Relaxed surfaces of LiErS2 (R-3m)

Miller indices refer to the conventional cell with roughly a = 3.9 Å, c = 18.4 Å. A slab's termination, or an adsorbate's site, needn't be the most stable one. Unless it was free, the lattice is the bulk crystal's, which may come from another functional.

A (10-14) slab (6 Er, 6 Li and 12 S atoms), relaxed in r2SCAN:
24
Lattice="3.863 0 0 0 7.6018 0 0 0 28.8416" pbc="T T F"
S 0 3.648 7.584
S 0 7.345 7.638
Li 1.932 1.886 7.805
Er 1.932 5.446 7.781
Li 0 3.661 10.231
Er 0 7.498 10.323
S 1.932 1.775 10.362
S 1.932 5.588 10.377
S 0 7.554 13.038
Er 1.932 1.845 13.07
S 0 3.73 13.08
Li 1.932 5.64 13.099
Li 0 7.601 15.742
S 1.932 1.908 15.762
Er 0 3.794 15.771
S 1.932 5.687 15.804
S 0 0.051 18.465
S 0 3.864 18.48
Er 1.932 5.742 18.518
Li 1.932 1.978 18.611
Li 0 3.753 21.037
Er 0 0.193 21.061
S 1.932 5.895 21.203
S 1.932 1.991 21.258

A (0001) slab (6 Er, 6 Li and 12 S atoms), relaxed in r2SCAN:
24
Lattice="3.863 0 0 0 6.691 0 0 0 33.7465" pbc="T T F"
Li 0 0.056 8.252
S 1.932 5.629 9.141
S 0 2.19 9.238
Er 0 4.429 10.668
Er 1.932 1.137 10.772
S 1.932 3.386 12.231
S 0 6.648 12.254
Li 0 2.232 13.828
Li 1.932 5.572 13.766
S 1.932 1.117 15.346
S 0 4.459 15.352
Er 0 0 16.873
Er 1.932 3.345 16.873
S 0 2.232 18.395
S 1.932 5.574 18.401
Li 0 4.459 19.919
Li 1.932 1.119 19.98
S 0 0.043 21.492
S 1.932 3.305 21.516
Er 1.932 5.554 22.975
Er 0 2.262 23.079
S 0 4.501 24.509
S 1.932 1.062 24.605
Li 0 6.635 25.494

A (10-17) slab (14 Er, 14 Li and 28 S atoms), relaxed in r2SCAN:
56
Lattice="7.7261 0 0 -1.9315 9.9411 0 0 0 29.7806" pbc="T T F"
Li 5.793 9.438 8.006
S -0.05 7.972 8.164
S 3.914 7.97 8.168
Er 1.929 6.245 8.816
Er 5.799 6.181 8.899
S 0.026 4.432 9.147
S 3.839 4.443 9.146
Li 5.717 2.843 9.859
Li 1.976 2.892 9.855
S -0.002 0.798 10.14
S 3.867 0.838 10.248
Er 3.838 8.947 10.683
Er 0.027 8.954 10.679
S 1.929 7.107 11.264
S 5.799 7.123 11.312
Li 0.014 5.202 11.702
Li 3.851 5.224 11.728
S 1.928 3.421 12.326
S 5.798 3.421 12.315
Er 0 1.588 12.795
Er 3.863 1.582 12.819
S -0.009 9.712 13.291
S 3.872 9.71 13.297
Li 1.922 7.877 13.884
Li 5.804 7.884 13.851
S 3.857 6.043 14.383
S 0.006 6.055 14.416
Er 1.932 4.219 14.898
Er 5.794 4.229 14.883
S -0.006 2.393 15.364
S 3.869 2.405 15.397
Li 1.922 0.564 15.93
Li 5.805 0.571 15.897
S 1.922 8.679 16.484
S 5.803 8.677 16.49
Er 0 6.86 16.986
Er 3.863 6.866 16.962
S 1.928 5.027 17.466
S 5.799 5.027 17.455
Li -0.014 3.246 18.079
Li 3.876 3.224 18.052
S 1.927 1.325 18.468
S 5.797 1.341 18.516
Er 1.957 9.442 19.098
Er 5.767 9.435 19.102
S 3.859 7.61 19.533
S 0.002 7.65 19.64
Li 2.009 5.605 19.922
Li 5.75 5.556 19.926
S -0.026 4.016 20.633
S 3.888 4.005 20.634
Er 1.927 2.267 20.881
Er 5.797 2.203 20.964
S 0.05 0.476 21.616
S 3.812 0.478 21.613
Li 0.002 8.951 21.774

A (20-25) slab (14 Er, 14 Li and 28 S atoms), relaxed in r2SCAN:
56
Lattice="7.7261 0 0 -1.9315 13.5148 0 0 0 25.9462" pbc="T T F"
S 1.882 2.029 7.953
S 5.846 2.03 7.953
Li 0 0.639 8.105
Er 3.863 3.645 8.483
Er 0.001 3.777 8.512
S 1.969 5.614 8.777
S 5.76 5.615 8.775
Li 3.872 7.476 9.34
Li -0.015 7.527 9.359
S 1.928 9.306 9.509
S 5.797 9.324 9.509
Er 0.017 10.998 10.072
Er 3.846 10.991 10.071
S 5.792 12.918 10.219
S 1.933 12.902 10.321
Li 5.682 1.346 10.417
Li 2.045 1.351 10.418
S 0.002 3.288 11.074
S 3.862 3.252 11.059
Er 1.935 5.134 11.417
Er 5.791 5.131 11.418
S -0.003 6.965 11.863
S 3.866 6.967 11.868
Li 1.93 8.764 12.144
Li 5.795 8.789 12.118
S -0.013 10.69 12.648
S 3.876 10.688 12.648
Er 1.932 12.53 12.981
Er 5.794 12.573 12.966
S 1.945 0.898 13.299
S 5.782 0.9 13.299
Li 0.002 2.825 13.802
Li 3.862 2.799 13.828
S 1.934 4.623 14.083
S 5.792 4.621 14.079
Er -0.004 6.454 14.529
Er 3.866 6.457 14.528
S 1.93 8.301 14.872
S 5.795 8.337 14.887
Li -0.114 10.238 15.528
Li 3.976 10.242 15.53
S 5.793 12.201 15.626
S 1.934 12.185 15.728
Er 1.915 0.59 15.875
Er 5.812 0.598 15.875
S 0.003 2.282 16.437
S 3.861 2.264 16.437
Li 1.947 4.061 16.587
Li 5.786 4.112 16.606
S -0.037 5.974 17.17
S 3.898 5.973 17.171
Er 1.93 7.811 17.434
Er 5.794 7.943 17.463
Li 1.931 10.949 17.841
S 0.049 9.56 17.993
S 3.812 9.559 17.993

A (10-11) slab (10 Er, 10 Li and 20 S atoms), relaxed in r2SCAN:
40
Lattice="6.5471 0 0 2.2794 7.3822 0 0 0 31.7396" pbc="T T F"
Li 2.688 7.285 8.221
S 2.305 1.255 8.415
S 3.412 5.069 8.453
Er 4.198 2.77 9.362
Er 5.458 6.377 9.414
S 5.441 0.385 10.042
S 6.53 4.007 10.088
Li 1.114 1.745 10.711
Li 2.227 5.306 10.748
S 3.325 3.006 11.789
S 4.504 6.706 11.8
Er 4.445 0.654 12.584
Er 5.575 4.338 12.578
S 6.61 2.001 13.409
S 7.752 5.694 13.401
Li 2.272 3.342 14.239
Li 3.418 7.031 14.241
S 3.364 0.983 15.033
S 4.499 4.675 15.045
Er 5.553 2.328 15.87
Er 6.693 6.02 15.87
S 1.195 3.674 16.706
S 2.339 7.364 16.695
Li 2.286 1.315 17.5
Li 3.421 5.009 17.499
S 4.496 2.656 18.331
S 5.633 6.346 18.338
Er 5.531 0.319 19.161
Er 6.661 4.003 19.155
S 2.334 5.333 19.939
S 1.233 1.651 19.95
Li 3.445 2.911 21.029
Li 4.611 6.733 20.992
S 4.576 0.65 21.651
S 5.665 4.271 21.697
Er 7.927 5.662 22.326
Er 6.908 1.886 22.378
S 2.254 3.402 23.324
S 3.426 6.97 23.286
Li 4.15 4.754 23.518

A (2 1 -3 10) slab (10 Er, 10 Li and 20 S atoms), relaxed in r2SCAN:
40
Lattice="7.6018 0 0 -1.9631 10.0304 0 0 0 25.6971" pbc="T T F"
S 3.876 1.1 7.581
Er 2.086 2.778 8.243
Li 5.485 2.855 8.413
S 0.039 4.429 8.489
S 3.767 4.628 8.748
Er 1.723 6.309 9.367
Li 5.743 6.384 9.389
S 3.734 8.108 9.725
S -0.036 8.19 9.682
Er 3.852 0.012 9.956
Li -1.841 9.721 10.482
S 1.926 1.868 10.646
S 5.723 1.886 10.757
Li -0.004 3.661 11.062
Er 3.805 3.717 11.338
S 1.877 5.571 11.841
S 5.684 5.585 11.815
Li 0 7.596 12.191
Er 3.776 7.463 12.355
S 1.909 9.351 12.757
S 5.693 9.246 12.94
Er 5.789 1.104 13.342
Li 1.963 0.971 13.506
S 0.086 2.996 13.856
S 3.881 2.982 13.883
Er 5.76 4.85 14.359
Li 1.967 4.906 14.635
S 3.842 6.681 14.94
S 0.037 6.699 15.052
Li 1.841 8.877 15.216
Er 5.712 8.555 15.741
S 1.999 0.378 16.015
S 5.831 0.459 15.973
Li 3.822 2.183 16.309
Er 0.24 2.258 16.33
S 5.798 3.94 16.949
S 1.924 4.139 17.208
Li 4.08 5.713 17.284
Er -0.122 5.789 17.454
S 5.689 7.467 18.116

A (01-12) slab (5 Er, 5 Li and 10 S atoms), relaxed in r2SCAN:
20
Lattice="3.863 0 0 0 6.5471 0 0 0 30.9972" pbc="T T F"
S 0 5.78 7.818
Er 1.932 0.358 9.042
Li 0 4.161 9.615
S 0 1.809 10.518
S 1.932 5.11 10.954
Li 1.932 2.985 12.315
Er 0 6.387 12.355
S 1.932 0.909 13.893
S 0 4.186 13.956
Li 0 1.988 15.499
Er 1.932 5.262 15.499
S 0 6.338 17.041
S 1.932 3.068 17.104
Er 0 4.137 18.643
Li 1.932 0.992 18.682
S 1.932 5.414 20.043
S 0 2.168 20.479
Li 0 6.362 21.382
Er 1.932 3.619 21.956
S 0 4.744 23.179
